Relaxed crystal structures

BaSr2OsO6(O2) (P2/m), relaxed in r2SCAN:
{"group": "P2/m", "cell": {"a": 4.464, "b": 5.429, "c": 7.19, "beta": 107.96}, "sites": [["Ba", "1a", 0, 0, 0], ["Sr", "2n", 0.3275, 0.5, 0.7082], ["Os", "1g", 0.5, 0, 0.5], ["O", "2m", 0.3917, 0, 0.733], ["O", "2n", 0.167, 0.5, 0.0079], ["O", "4o", 0.2093, 0.242, 0.392]]}

MgHg2CdTe4 (I-42m), relaxed in r2SCAN:
{"group": "I-42m", "cell": {"a": 6.553, "c": 13.037}, "sites": [["Mg", "2a", 0, 0, 0], ["Hg", "4d", 0, 0.5, 0.25], ["Cd", "2b", 0, 0, 0.5], ["Te", "8i", 0.2474, 0.2474, 0.1231]]}

Pb3Ti2O7 (I4/mmm), relaxed in r2SCAN:
{"group": "I4/mmm", "cell": {"a": 3.923, "c": 20.747}, "sites": [["Pb", "2a", 0, 0, 0], ["Pb", "4e", 0, 0, 0.1857], ["Ti", "4e", 0, 0, 0.4034], ["O", "2b", 0, 0, 0.5], ["O", "4e", 0, 0, 0.3096], ["O", "8g", 0, 0.5, 0.0958]]}

Pb3Ti2O7 (Cmc21), relaxed in r2SCAN:
{"group": "Cmc2_1", "cell": {"a": 20.99, "b": 5.594, "c": 5.703}, "sites": [["Pb", "4a", 0, 0.2551, 0.06], ["Pb", "8b", 0.1838, 0.2718, 0.0695], ["Ti", "8b", 0.0947, 0.7542, 0.0325], ["O", "4a", 0, 0.7633, -0.0193], ["O", "8b", 0.1852, 0.7095, -0.0198], ["O", "8b", 0.0902, 0.4858, 0.2244], ["O", "8b", 0.0984, -0.0058, 0.2509]]}

Pb3Ti2O7 (Imm2), relaxed in r2SCAN:
{"group": "Imm2", "cell": {"a": 3.808, "b": 20.763, "c": 4.432}, "sites": [["Pb", "2a", 0, 0, 0.1], ["Pb", "4d", 0, 0.1836, 0.1121], ["Ti", "4d", 0, 0.4053, 0.0498], ["O", "2b", 0, 0.5, -0.0515], ["O", "4d", 0, 0.3153, -0.0549], ["O", "4d", 0, 0.0929, 0.4441], ["O", "4d", 0, 0.404, 0.4471]]}

InAsTe3 (P21/c), relaxed in r2SCAN:
{"group": "P2_1/c", "cell": {"a": 7.324, "b": 7.106, "c": 15.15, "beta": 117.78}, "sites": [["In", "4e", 0.8158, 0.1384, 0.8914], ["As", "4e", 0.2031, 0.9047, 0.3985], ["Te", "4e", 0.1424, 0.2569, 0.0826], ["Te", "4e", 0.7785, 0.34, 0.7273], ["Te", "4e", 0.4963, 0.2564, 0.9365]]}
